Relaxed structures: amorphous SiO2/HfO2 with an oxide layer of 75% Cs and 25% Pa

Each slab has the added oxide between SiO2 below and HfO2 above. Learned potentials melted, quenched and relaxed it. DFT then relaxed only its middle, for up to 12 steps.

A slab (Cs6Hf24O104Pa2Si24), relaxed in r2SCAN:
160
Lattice="10.5 0 0 0 10.5 0 0 0 30" pbc="T T F"
O 5.563 3.87 5.078
O 8.309 4.967 5.092
O 2.836 3.386 5.312
O 0.028 6.51 5.351
O 0.514 9.245 5.467
O 0.252 3.848 5.575
O 1.137 1.319 5.77
Si 7.028 4.199 5.78
Si 9.777 5.136 5.814
O 6.629 0.207 5.972
O 9.182 0.542 5.991
O 7.637 2.713 5.988
Si 1.472 2.885 6.048
Si 4.324 3.213 5.954
O 4.456 1.588 6.083
O 4.326 9.26 6.131
Si 0.607 7.782 6.182
Si 0.201 0.11 6.303
Si 5.103 0.162 6.524
Si 7.81 1.194 6.488
O 2.194 7.564 6.5
O 6.644 5.121 7.075
Si 3.623 8.075 7.07
O 4.559 6.758 7.284
O 4.365 4.037 7.377
O 9.522 5.233 7.401
O 10.154 7.907 7.505
O 1.792 2.909 7.64
Si 5.218 5.362 7.843
O 0.399 10.289 7.924
O 5.194 0.178 8.132
O 7.838 1.337 8.089
O 3.38 8.829 8.496
Si 10.381 8.952 8.737
Si 9.338 4.634 8.877
Si 1.379 3.196 9.146
O 10.284 3.359 9.1
O 7.933 3.88 9.165
Si 4.454 9.781 9.214
Si 7.684 2.27 9.428
O 5.424 5.612 9.433
O 1.944 4.633 9.626
O 9.065 9.245 9.659
O 0.821 8.056 9.761
O 6.124 2.303 9.88
O 9.665 5.843 9.907
O 5.556 8.835 9.923
O 1.646 2.023 10.232
O 3.78 0.228 10.31
O 8.587 1.691 10.638
O 3.844 3.552 10.638
Si 0.204 6.837 10.695
Si 5.25 5.674 11.05
Si 5.253 2.974 11.061
Si 2.522 4.798 11.162
Si 8.935 9.046 11.282
O 3.716 5.863 11.529
Si 5.886 8.616 11.469
O 1.273 6.015 11.555
O 5.99 4.339 11.696
O 5.914 7.012 11.745
O 9.674 7.654 11.712
O 7.392 9.073 11.791
Si 4.082 0.489 11.868
Si 1.628 2.146 11.86
O 5.091 1.734 12.143
O 9.628 10.242 12.085
Si 9.143 1.327 12.153
O 2.017 3.682 12.299
O 0.121 2.019 12.392
O 4.822 9.563 12.359
O 2.632 0.962 12.464
Cs 9.009 4.692 13.02
O 8.179 1.726 13.313
Cs 1.831 8.672 14.087
Cs 6.582 8.008 14.914
Cs 5.928 2.765 14.955
O 8.559 5.866 15.543
O 1.619 0.668 15.606
Cs 9.338 0.625 15.923
Cs 2.014 4.801 15.942
O 4.139 6.78 16.258
O 4.154 9.538 16.457
O 0.499 8.235 16.656
Hf 2.875 0.548 16.95
O 3.851 2.315 16.973
O 7.654 3.464 17.106
Hf 8.128 5.392 17.269
O 6.615 6.783 17.798
Pa 4.227 7.885 17.842
O 2.296 6.754 18.411
O 2.462 9.492 18.499
O 2.009 1.485 18.644
O 9.169 6.796 18.551
Pa 0.563 8.114 18.569
O 5.865 1.54 18.692
O 9.588 4.33 18.657
O 9.115 9.437 18.701
O 9.345 1.726 18.775
O 2.298 4.045 18.843
O 5.739 4.109 18.816
O 5.895 9.204 18.764
Hf 4.116 2.827 18.897
Hf 7.474 2.731 19.006
Hf 7.587 8.109 19.123
Hf 0.541 2.808 19.276
O 4.31 6.594 19.882
Hf 2.449 5.559 20.162
Hf 2.334 0.138 20.296
Hf 5.736 0.146 20.254
Hf 9.283 0.267 20.298
O 3.994 1.403 20.332
Hf 5.82 5.383 20.348
Hf 9.396 5.507 20.312
O 0.616 6.611 20.326
O 7.534 1.278 20.526
O 7.513 6.593 20.472
O 7.648 4.05 20.648
O 0.592 9.354 20.59
O 0.541 1.39 20.686
O 0.517 4.122 20.802
O 4.057 4.176 20.768
O 7.556 9.306 20.783
O 4.021 9.432 20.771
O 2.306 0.005 22.396
O 5.811 0.003 22.395
O 9.309 0.006 22.396
O 2.315 5.255 22.41
O 5.814 5.254 22.41
O 9.316 5.26 22.416
O 2.31 2.728 22.601
O 5.813 2.728 22.598
O 9.312 2.732 22.604
O 2.314 7.976 22.593
O 5.812 7.973 22.594
O 9.313 7.978 22.602
Hf 0.563 3.846 22.897
Hf 4.062 3.843 22.89
Hf 7.562 3.846 22.895
Hf 0.564 9.094 22.878
Hf 4.063 9.092 22.876
Hf 7.561 9.091 22.88
Hf 2.309 1.253 23.984
Hf 5.81 1.253 23.983
Hf 9.309 1.254 23.985
Hf 2.316 6.509 23.991
Hf 5.813 6.507 23.992
Hf 9.315 6.51 23.998
O 4.061 10.46 24.348
O 0.56 2.4 24.419
O 4.06 2.401 24.413
O 7.559 2.401 24.417
O 0.57 5.213 24.373
O 4.066 5.212 24.364
O 7.563 5.212 24.37
O 0.567 7.656 24.412
O 4.064 7.657 24.412
O 7.561 7.655 24.413
O 0.558 10.459 24.353
O 7.559 10.459 24.352

A slab (Cs6Hf24O104Pa2Si24), relaxed in r2SCAN:
160
Lattice="10.5 0 0 0 10.5 0 0 0 30" pbc="T T F"
O 8.124 0.929 5.079
O 7.974 6.078 5.223
O 9.106 3.44 5.279
O 7.489 8.835 5.296
O 5.513 0.102 5.392
O 0.269 1.223 5.351
Si 9.298 1.867 5.717
Si 7.098 10.354 5.74
O 2.879 0.58 5.891
O 4.642 2.486 5.983
Si 8.251 4.642 6.001
O 5.643 7.14 6.016
Si 7.268 7.373 5.976
O 6.774 4.021 6.201
O 4.247 4.987 6.238
O 1.047 9.253 6.155
Si 1.318 0.357 6.271
Si 4.408 0.924 6.275
O 2.831 7.26 6.335
Si 5.257 3.793 6.67
Si 4.265 6.544 6.658
Si 1.547 7.996 7.061
O 9.171 1.807 7.337
O 0.276 7.023 7.344
O 7.22 0.104 7.352
O 9.016 5.047 7.39
O 8.074 7.434 7.409
O 1.049 0.831 7.808
O 4.71 0.629 7.865
Si 9.333 6.546 7.964
O 5.75 8.758 8.169
O 5.366 3.629 8.282
O 4.401 6.579 8.28
Si 6.03 10.327 8.406
Si 10.263 1.562 8.489
O 2.059 8.61 8.469
O 2.837 3.448 8.842
O 0.17 3.044 9.055
Si 5.195 7.646 9.183
Si 4.307 3.656 9.494
O 9.379 6.599 9.56
O 9.673 0.671 9.714
Si 1.597 3.134 9.797
O 6.419 0.05 9.95
Si 2.576 8.364 9.99
O 6.287 6.97 10.13
O 4.177 8.465 10.125
O 1.821 1.627 10.302
O 4.082 4.981 10.4
O 2.215 6.863 10.445
O 4.662 2.405 10.467
O 9.803 8.792 10.911
O 1.624 4.238 10.977
O 2.119 9.561 10.972
Si 9.594 7.162 11.112
Si 9.655 10.369 11.137
Si 2.681 5.488 11.162
Si 1.915 0.569 11.486
Si 6.651 10.328 11.55
Si 6.572 7.207 11.719
O 8.222 0.173 11.855
O 0.12 6.348 11.936
O 8.143 6.961 11.894
Si 4.577 2.03 12.04
O 6.29 8.81 12.041
O 0.373 0.491 12.091
O 5.762 0.949 12.325
O 3.166 1.177 12.37
Cs 9.303 3.883 12.514
O 5.769 6.086 12.573
O 3.181 5.601 12.688
O 4.742 3.435 12.838
Si 4.635 5.078 13.294
Cs 1.139 7.153 14.719
O 4.692 5.154 14.848
Cs 2.651 2.253 15.192
O 0.736 4.316 15.567
Cs 8.303 4.89 16.127
Cs 4.842 9.049 16.227
O 6.89 0.796 16.586
Cs 9.243 9.641 16.599
O 5.941 3.562 17.049
Hf 4.678 5.138 17.013
O 2.873 6.322 16.95
O 6.08 6.612 17.192
Hf 1.349 4.971 17.278
O 10.327 6.515 17.282
O 3.049 3.702 17.364
O 4.282 0.897 17.829
Pa 6.471 1.791 18.216
O 8.489 0.556 18.834
O 1.039 0.71 18.849
Pa 2.917 1.969 18.95
O 0.881 3.375 18.855
O 8.176 8.348 18.946
O 8.325 3.123 18.953
O 4.551 5.647 19.012
O 8.193 5.833 18.985
O 1.298 8.381 19.049
O 4.674 8.297 19.07
O 1.317 5.883 19.196
Hf 6.515 7.013 19.174
Hf 9.932 6.984 19.239
O 4.8 2.878 19.323
Hf 9.906 1.853 19.478
Hf 2.973 7.05 19.489
O 6.294 0.268 20.086
O 3.079 0.299 20.416
Hf 8.143 4.442 20.546
Hf 1.19 9.735 20.503
Hf 8.189 9.732 20.458
Hf 4.763 9.612 20.602
Hf 4.789 4.394 20.666
Hf 1.184 4.511 20.678
O 6.412 5.659 20.705
O 9.925 5.599 20.771
O 9.955 0.384 20.882
O 2.803 3.071 20.915
O 9.943 8.376 20.913
O 2.995 5.633 20.976
O 6.503 8.365 21.003
O 9.974 3.094 21.08
O 6.529 3.185 21.108
O 2.944 8.348 21.068
O 1.214 4.245 22.707
O 4.711 4.254 22.705
O 8.21 4.255 22.707
O 1.211 9.495 22.703
O 4.71 9.502 22.7
O 8.211 9.502 22.702
O 1.213 1.719 22.898
O 4.712 1.727 22.901
O 8.215 1.729 22.895
O 1.211 6.969 22.888
O 4.712 6.976 22.902
O 8.21 6.976 22.9
Hf 2.961 2.841 23.19
Hf 6.463 2.845 23.186
Hf 9.965 2.843 23.189
Hf 2.96 8.089 23.181
Hf 6.461 8.093 23.187
Hf 9.962 8.092 23.183
Hf 1.211 0.252 24.288
Hf 4.71 0.254 24.286
Hf 8.212 0.258 24.284
Hf 1.212 5.507 24.287
Hf 4.711 5.504 24.291
Hf 8.211 5.508 24.291
O 2.959 1.401 24.718
O 6.464 1.405 24.71
O 9.962 1.404 24.715
O 2.964 4.212 24.661
O 6.46 4.214 24.659
O 9.962 4.214 24.66
O 2.956 6.654 24.713
O 6.462 6.656 24.719
O 9.965 6.656 24.711
O 2.96 9.46 24.654
O 6.458 9.464 24.657
O 9.96 9.462 24.655

A slab (Cs6Hf24O104Pa2Si24), relaxed in r2SCAN:
160
Lattice="10.5 0 0 0 10.5 0 0 0 30" pbc="T T F"
O 7.371 4.934 5.131
O 4.651 5.591 5.104
O 2.756 3.813 5.34
O 6.246 7.569 5.318
O 1.428 1.684 5.379
O 9.384 2.866 5.373
O 9.777 0.232 5.643
Si 6.162 5.963 5.621
O 4.251 1.66 5.805
Si 10.389 1.69 5.947
Si 3.29 5.213 5.922
O 2.093 6.323 5.934
O 6.211 10.37 5.944
Si 2.782 2.344 6.027
O 6.855 2.518 5.983
Si 8.045 3.649 5.96
O 8.3 8.687 6.091
O 0.492 8.458 6.282
Si 6.706 8.83 6.264
Si 5.757 1.38 6.419
Si 9.676 9.382 6.527
Si 1.117 7.121 6.973
O 6.214 5.723 7.226
O 8.59 4.231 7.4
O 3.717 4.89 7.452
O 10.267 6.33 7.459
O 10.495 1.789 7.579
O 2.528 2.356 7.646
O 6.161 8.542 7.761
O 5.701 1.542 8.031
O 9.468 9.701 8.098
Si 9.78 4.975 8.225
O 2.06 7.514 8.244
O 0.676 4.146 8.264
Si 5.046 5.304 8.258
Si 1.121 2.605 8.42
O 5.383 3.949 9.192
O 4.851 6.65 9.171
Si 5.659 8.101 9.217
Si 5.638 2.329 9.418
O 9.251 5.071 9.746
O 4.777 9.376 9.678
Si 9.671 9.714 9.664
Si 1.517 7.865 9.827
O 10.41 8.293 9.919
O 1.43 2.438 9.967
O 7.066 2.008 10.138
O 8.188 10.068 10.143
O 4.532 1.492 10.328
O 6.823 7.926 10.289
O 2.226 9.259 10.316
O 0.001 0.411 10.358
Si 4.811 10.452 10.877
Si 7.54 0.724 11.03
O 1.631 6.813 11.03
Si 0.831 1.541 11.144
Si 8.782 4.926 11.304
O 7.46 5.817 11.467
O 6.224 0.03 11.631
Si 7.333 7.409 11.736
O 8.308 3.505 11.871
Si 2.351 9.791 11.856
O 2.022 0.869 11.96
Cs 4.122 5.195 12.061
O 3.943 9.865 12.115
O 0.094 2.455 12.218
O 8.775 8.028 12.154
O 8.421 1.027 12.327
O 9.979 5.4 12.291
Si 9.071 2.437 12.833
Pa 0.176 7.291 12.898
O 6.218 7.592 12.884
O 1.463 9.022 12.921
O 5.852 5.273 14.275
O 9.071 2.565 14.383
Si 6.313 6.776 14.381
O 1.104 6.605 14.481
Cs 5.93 10.403 14.515
O 7.894 7.019 14.832
Cs 0.961 3.837 15.02
O 5.311 7.707 15.285
Cs 7.254 3.556 16.123
O 10.314 8.393 16.164
O 3.077 6.17 16.518
Hf 1.315 7.112 16.745
Cs 10.152 0.672 16.784
O 7.155 9.366 16.776
Pa 8.479 7.594 16.883
O 10.149 5.839 16.989
Hf 4.583 7.339 17.105
O 2.795 8.732 17.215
O 6.643 6.32 17.257
Cs 3.67 3.591 17.402
O 5.071 8.836 18.491
O 1.867 0.991 18.636
O 8.703 9.029 18.627
Hf 3.311 10.149 18.621
O 4.99 0.885 18.736
O 8.036 1.283 18.66
O 1.199 6.804 18.735
Hf 6.934 10.095 18.659
O 1.268 3.751 18.76
O 4.828 6.326 18.908
O 8.349 4.053 19.043
O 8.557 6.561 19.009
Hf 6.748 5.415 19.134
Hf 10.256 5.105 19.189
O 5.649 3.737 19.522
Hf 1.296 2.29 20.212
O 3.115 9.063 20.236
Hf 8.589 2.348 20.295
Hf 5.091 2.119 20.388
Hf 4.906 7.712 20.387
Hf 8.732 8.034 20.433
O 6.805 8.957 20.381
Hf 1.499 7.739 20.492
O 10.204 3.647 20.637
O 10.455 8.948 20.592
O 10.191 1.179 20.739
O 3.195 1.596 20.834
O 6.807 1.327 20.927
O 6.605 6.389 20.861
O 10.304 6.376 20.877
O 3.241 6.605 20.97
O 1.488 2.405 22.537
O 4.983 2.404 22.531
O 8.492 2.407 22.529
O 1.489 7.654 22.534
O 4.986 7.655 22.533
O 8.489 7.657 22.531
O 1.487 5.132 22.727
O 4.984 5.133 22.722
O 8.486 5.135 22.724
O 1.489 10.38 22.725
O 4.985 10.383 22.729
O 8.489 10.387 22.725
Hf 3.236 1.001 23.022
Hf 6.737 1 23.016
Hf 10.24 1.003 23.018
Hf 3.235 6.252 23.018
Hf 6.735 6.252 23.017
Hf 10.236 6.252 23.017
Hf 1.486 3.667 24.119
Hf 4.984 3.666 24.112
Hf 8.486 3.665 24.112
Hf 1.487 8.916 24.116
Hf 4.986 8.915 24.117
Hf 8.488 8.918 24.113
O 3.237 2.378 24.491
O 6.737 2.377 24.482
O 10.237 2.377 24.488
O 3.236 4.819 24.544
O 6.733 4.816 24.538
O 10.234 4.818 24.542
O 3.236 7.627 24.489
O 6.738 7.627 24.485
O 10.237 7.628 24.485
O 3.235 10.068 24.549
O 6.737 10.068 24.542
O 10.237 10.07 24.543

A slab (Cs6Hf24O104Pa2Si24), relaxed in r2SCAN:
160
Lattice="10.5 0 0 0 10.5 0 0 0 31" pbc="T T F"
O 0.847 8.879 5.439
O 0.932 1.259 5.655
O 0.265 6.257 5.766
O 2.784 7.264 5.781
Si 1.23 7.497 6.209
Si 0.783 10.255 6.29
O 1.045 3.868 6.36
O 8.918 4.305 6.428
O 5.348 8.243 6.391
O 4.71 5.647 6.519
Si 4.135 7.156 6.638
Si 10.377 4.962 6.673
Si 1.398 2.364 6.784
O 9.794 10.191 6.886
O 8.168 1.87 7.01
O 2.973 2.084 7.085
O 4.761 0.127 7.175
O 6.418 3.913 7.206
O 2.071 10.156 7.308
Si 7.937 3.423 7.383
O 7.31 9.97 7.391
Si 5.804 9.42 7.459
Si 8.584 0.428 7.633
Si 3.33 0.616 7.715
Si 5.347 4.935 7.835
O 1.03 7.616 7.839
O 0.608 2.029 8.165
O 10.328 5.417 8.235
O 3.703 7.353 8.197
O 4.253 4.157 8.744
O 5.888 6.121 8.857
O 8.192 3.64 8.956
Si 0.256 6.779 9.004
O 5.713 8.797 8.963
O 9.165 0.664 9.155
O 3.46 0.611 9.322
Si 4.938 7.411 9.253
O 9.626 7.785 9.622
Si 0.058 1.223 9.807
O 6.276 2.68 10.248
Si 4.886 3.635 10.235
O 1.241 6.348 10.203
Si 7.864 3.104 10.39
O 1.406 1.741 10.615
O 0.149 10.135 10.647
Si 2.963 1.345 10.675
O 9.442 2.423 10.823
O 4.483 7.198 10.77
O 3.752 2.744 10.922
Si 9.786 8.78 10.935
O 5.32 4.81 11.28
O 8.315 9.125 11.57
O 7.982 4.018 11.723
Si 0.764 6.315 11.748
O 5.644 9.496 11.831
O 3.377 0.422 11.942
Si 5.288 6.321 11.883
O 10.395 4.945 11.951
O 10.494 7.741 12.029
Si 9.53 3.595 12.209
O 6.699 7.105 12.172
Si 6.983 8.72 12.392
Si 4.25 9.753 12.636
O 2.03 6.17 12.701
O 3.264 8.5 12.816
O 4.516 6.253 13.297
O 9.645 2.91 13.589
Si 3.087 7.056 13.605
Cs 6.278 2.599 13.853
O 7.099 9.215 13.947
O 4.695 10.221 14.132
Cs 1.701 10.172 14.953
Cs 1.244 4.344 15.084
O 2.643 7.114 15.086
Si 5.968 9.703 15.094
O 6.333 0.539 15.931
O 5.665 8.434 16.014
Cs 4.948 5.316 16.478
Cs 9.345 1.287 17.107
O 4.295 2.601 17.443
Cs 9.528 7.411 17.426
O 0.984 9.47 17.47
O 1.651 1.682 17.582
O 2.086 4.928 17.667
Hf 5.581 1.136 17.855
Hf 5.332 8.339 18.046
O 4.155 10.105 17.982
O 7.107 2.369 18.372
O 6.798 6.856 18.387
O 3.655 7.34 18.381
O 6.796 9.859 18.45
Hf 2.64 3.136 18.489
Pa 1.981 10.347 18.885
Hf 2.32 6.176 19.306
O 3.864 4.553 19.532
O 0.174 0.624 19.732
O 0.922 7.668 19.795
O 2.967 1.543 19.859
O 5.602 1.092 20.032
O 1.234 4.484 20.033
O 5.604 8.212 20.17
Hf 7.184 2.679 20.334
O 6.508 4.605 20.298
Hf 7.144 6.541 20.32
Hf 6.935 9.87 20.462
O 9.069 3.116 20.698
O 9.038 6.008 20.724
O 8.299 8.411 20.728
O 8.084 0.848 21.106
O 3.296 6.53 21.182
O 3.248 9.794 21.224
Hf 10.377 4.508 21.424
Hf 10.214 7.882 21.389
Hf 10.042 1.142 21.509
Pa 4.499 4.573 21.499
Hf 4.211 1.131 21.561
Hf 4.304 8.19 21.707
O 3.378 2.928 21.913
O 5.888 2.711 22.026
O 5.852 6.444 22.049
O 0.303 9.753 22.053
O 5.716 9.863 22.123
O 0.615 2.723 22.157
O 0.647 6.296 22.18
O 4.623 1.059 23.74
O 9.87 1.057 23.737
O 4.618 4.551 23.742
O 9.868 4.551 23.744
O 4.622 8.05 23.744
O 9.87 8.048 23.742
O 1.896 1.054 23.937
O 7.147 1.052 23.932
O 1.893 4.553 23.945
O 7.145 4.551 23.939
O 1.896 8.05 23.94
O 7.146 8.051 23.937
Hf 0.781 2.802 24.229
Hf 6.03 2.801 24.225
Hf 0.781 6.301 24.232
Hf 6.031 6.299 24.226
Hf 0.784 9.802 24.224
Hf 6.034 9.802 24.226
Hf 3.368 1.053 25.324
Hf 8.618 1.053 25.321
Hf 3.367 4.551 25.329
Hf 8.616 4.55 25.327
Hf 3.367 8.05 25.327
Hf 8.616 8.05 25.325
O 4.659 2.801 25.699
O 7.468 2.8 25.75
O 9.91 2.801 25.701
O 4.658 6.301 25.697
O 9.908 6.302 25.702
O 4.661 9.804 25.696
O 9.91 9.804 25.691
O 2.218 2.8 25.756
O 2.218 6.304 25.76
O 7.468 6.302 25.753
O 2.221 9.803 25.75
O 7.471 9.804 25.75
